Relaxed structures: I-42m Ag2BaGeS4(110) on I-42d CuGaS2(110)

2 cells of Ag2BaGeS4(110) on 2 of CuGaS2(110), with [1-1-1] along [1-11]; the film is strained by +2.8% and −1.0% in the plane and −0.6% along its normal. The learned potential PET-MAD placed the film on the substrate, for up to three pairs of terminations. DFT then relaxed up to 6 Å on each side of the interface, with the rest of the substrate held and the rest of the film rigid, and the same atoms of each slab alone.

The interface (20 Ag, 10 Ba, 24 Cu, 24 Ga, 10 Ge and 88 S atoms), relaxed in r2SCAN+rVV10:
176
Lattice="6.4373 0 0 2.3081 12.1945 0 0 0 60.48" pbc="T T F"
S 3.248 2.337 7.452
S 7.621 8.434 7.452
S 5.389 5.406 7.776
S 3.324 11.504 7.776
Ga 2.928 0.373 8.297
Cu 5.068 3.237 8.305
Ga 7.301 6.471 8.297
Cu 3.003 9.334 8.305
Cu 2.353 2.87 9.473
Cu 6.726 8.968 9.473
Ga 4.312 6.092 9.649
Ga 8.684 12.189 9.649
S 6.526 2.283 9.684
S 2.195 5.25 9.651
S 4.461 8.38 9.684
S 6.568 11.347 9.651
S 3.263 2.287 11.518
Ga 5.424 3.061 11.528
S 5.42 5.346 11.535
Cu 7.58 6.093 11.513
S 7.636 8.384 11.518
Ga 3.359 9.158 11.528
S 3.355 11.443 11.535
Cu 5.516 12.19 11.513
Cu 0 0 13.404
S 6.467 2.285 13.406
Ga 2.186 3.049 13.404
S 2.218 5.337 13.402
Cu 4.373 6.097 13.404
S 4.402 8.382 13.406
Ga 6.559 9.146 13.404
S 6.59 11.434 13.402
Ga 3.219 0 15.28
S 3.25 2.288 15.281
Cu 5.405 3.049 15.28
S 5.434 5.334 15.278
Ga 1.154 6.097 15.28
S 7.623 8.385 15.281
Cu 3.34 9.146 15.28
S 3.37 11.431 15.278
Ga 0 0 17.155
S 6.469 2.288 17.154
Cu 2.186 3.049 17.155
S 2.216 5.334 17.157
Ga 4.373 6.097 17.155
S 4.404 8.385 17.154
Cu 6.559 9.146 17.155
S 6.588 11.431 17.157
Cu 3.219 0 19.031
S 3.248 2.285 19.029
Ga 5.405 3.049 19.031
S 5.436 5.337 19.033
Cu 1.154 6.097 19.031
S 7.621 8.382 19.029
Ga 3.34 9.146 19.031
S 3.372 11.434 19.033
Cu 0 0 20.907
S 6.467 2.285 20.909
Ga 2.186 3.049 20.907
S 2.218 5.337 20.905
Cu 4.373 6.097 20.907
S 4.402 8.382 20.909
Ga 6.559 9.146 20.907
S 6.59 11.434 20.905
Ga 3.219 0 22.783
S 3.25 2.288 22.784
Cu 5.405 3.049 22.783
S 5.434 5.334 22.781
Ga 1.154 6.097 22.783
S 7.623 8.385 22.784
Cu 3.34 9.146 22.783
S 3.37 11.431 22.781
S 6.413 2.26 24.612
Cu 2.119 3.066 24.628
Ga 4.381 6.162 24.616
S 2.239 5.356 24.677
S 4.445 8.431 24.658
Cu 6.626 9.138 24.706
S 6.585 11.427 24.69
Ga 2.315 12.166 24.668
Ga 5.171 3.062 26.358
S 5.555 5.322 26.4
S 3.056 2.223 26.541
S 7.716 8.387 26.569
Ga 3.451 9.108 26.617
S 3.406 11.419 26.564
Cu 1.329 6.089 26.727
Cu 5.633 12.137 26.67
Cu 5.907 0.12 27.787
Cu 4.265 6.215 27.971
S 6.123 2.388 28.242
Ga 1.869 3.038 28.358
S 4.584 8.354 28.488
Ga 6.72 9.257 28.46
S 2.384 5.208 28.579
S 6.386 11.46 28.724
Ag 6.588 6.179 29.488
S 1.697 8.31 30.046
Ag 5.871 0.591 30.357
S 1.813 2.099 30.512
S 4.662 2.596 31.814
Ba 3.691 5.902 31.759
S 6.927 5.269 31.867
Ge 6.812 3.079 32.003
S 5.319 8.813 32.033
Ge 7.522 9.069 32.045
Ba 5.118 11.918 32.099
S 8.313 11.147 32.223
S 2.082 7.993 33.7
S 1.195 2.151 33.842
Ag 3.804 2.656 34.223
Ag 6.842 6.298 34.427
Ag 4.732 8.762 34.395
Ag 5.93 0.272 34.457
S 4.725 5.102 34.909
S 6.021 11.218 35.004
S 3.387 2.11 36.77
Ba 6.583 3.005 36.767
S 1.744 5.811 36.769
Ge 3.961 6.072 36.77
S 4.541 8.207 36.77
Ba 7.737 9.102 36.767
S 2.898 11.908 36.769
Ge 5.115 12.169 36.77
S 4.813 5.137 38.589
S 5.967 11.234 38.589
Ag 7.18 6.078 39.144
Ag 8.334 12.175 39.144
Ag 3.385 3.023 39.187
Ag 4.539 9.12 39.187
S 1.013 2.092 39.735
S 2.167 8.189 39.735
S 4.386 2.762 41.558
Ge 6.603 3.023 41.559
S 7.183 5.158 41.559
Ba 3.941 6.054 41.556
S 5.54 8.86 41.558
Ge 7.757 9.12 41.559
S 8.337 11.255 41.559
Ba 5.095 12.151 41.556
S 1.017 2.088 43.378
S 2.171 8.185 43.378
Ag 3.384 3.03 43.933
Ag 4.538 9.127 43.933
Ag 7.181 6.072 43.976
Ag 8.335 12.169 43.976
S 4.808 5.141 44.523
S 5.962 11.238 44.523
S 3.387 2.11 46.348
Ba 6.583 3.005 46.345
S 1.744 5.811 46.347
Ge 3.961 6.072 46.348
S 4.541 8.207 46.348
Ba 7.737 9.102 46.345
S 2.898 11.908 46.347
Ge 5.115 12.169 46.348
S 4.793 5.09 48.146
S 5.947 11.187 48.146
Ag 5.746 0.275 48.635
Ag 6.9 6.372 48.635
Ag 3.722 2.623 48.806
Ag 4.876 8.72 48.806
S 1.012 1.984 49.33
S 2.166 8.081 49.33
S 7.035 5.054 50.984
S 8.189 11.152 50.984
Ba 3.866 5.973 51.065
Ba 5.02 12.07 51.065
S 4.374 2.683 51.222
Ge 6.598 2.889 51.192
S 5.528 8.78 51.222
Ge 7.752 8.986 51.192
Ag 6.169 0.284 52.914
Ag 7.323 6.381 52.914
S 1.153 2.184 53.038
S 2.307 8.281 53.038

The strained slab of I-42m Ag2BaGeS4(110) alone (20 Ag, 10 Ba, 10 Ge and 40 S atoms), relaxed in r2SCAN+rVV10:
80
Lattice="6.4373 0 0 2.3081 12.1945 0 0 0 36" pbc="T T F"
S 1.148 2.17 6.52
S 2.301 8.265 6.519
Ag 6.186 0.257 6.644
Ag 7.341 6.349 6.647
S 4.367 2.667 8.336
S 5.522 8.764 8.335
Ge 6.589 2.87 8.367
Ge 7.743 8.969 8.364
Ba 3.871 5.961 8.494
Ba 5.024 12.058 8.493
S 7.032 5.032 8.579
S 8.186 11.132 8.574
S 1.011 1.97 10.227
S 2.166 8.07 10.225
Ag 4.855 8.723 10.75
Ag 3.707 2.623 10.752
Ag 5.767 0.232 10.921
Ag 6.922 6.332 10.923
S 4.796 5.072 11.412
S 5.95 11.168 11.412
S 3.393 2.09 13.214
Ba 6.589 2.985 13.211
S 1.75 5.791 13.213
Ge 3.967 6.052 13.214
S 4.547 8.187 13.214
Ba 7.743 9.083 13.211
S 2.904 11.888 13.213
Ge 5.121 12.149 13.214
S 4.819 5.117 15.033
S 5.973 11.214 15.033
Ag 3.391 3.003 15.631
Ag 7.186 6.058 15.587
Ag 4.545 9.101 15.631
Ag 8.34 12.156 15.587
S 1.019 2.072 16.178
S 2.173 8.169 16.178
S 4.392 2.743 18.001
Ge 6.609 3.003 18.002
S 7.188 5.138 18.003
Ba 3.947 6.034 17.999
S 5.546 8.84 18.001
Ge 7.763 9.101 18.002
S 8.343 11.236 18.003
Ba 5.101 12.131 17.999
S 1.023 2.068 19.821
S 2.177 8.166 19.821
Ag 3.39 3.01 20.376
Ag 7.187 6.052 20.42
Ag 4.544 9.107 20.376
Ag 8.341 12.149 20.42
S 4.814 5.121 20.967
S 5.968 11.218 20.967
S 3.393 2.09 22.791
Ba 6.589 2.985 22.788
S 1.75 5.791 22.79
Ge 3.967 6.052 22.791
S 4.547 8.187 22.791
Ba 7.743 9.083 22.788
S 2.904 11.888 22.79
Ge 5.121 12.149 22.791
S 4.799 5.07 24.589
S 5.953 11.168 24.589
Ag 5.752 0.255 25.079
Ag 6.906 6.352 25.079
Ag 3.728 2.603 25.25
Ag 4.882 8.701 25.25
S 1.018 1.964 25.773
S 2.172 8.061 25.773
S 7.041 5.035 27.427
S 8.195 11.132 27.427
Ba 3.872 5.953 27.508
Ba 5.026 12.051 27.508
Ge 6.604 2.869 27.636
Ge 7.758 8.966 27.636
S 4.38 2.663 27.665
S 5.534 8.761 27.665
Ag 6.175 0.264 29.357
Ag 7.329 6.361 29.357
S 1.159 2.164 29.481
S 2.313 8.262 29.481
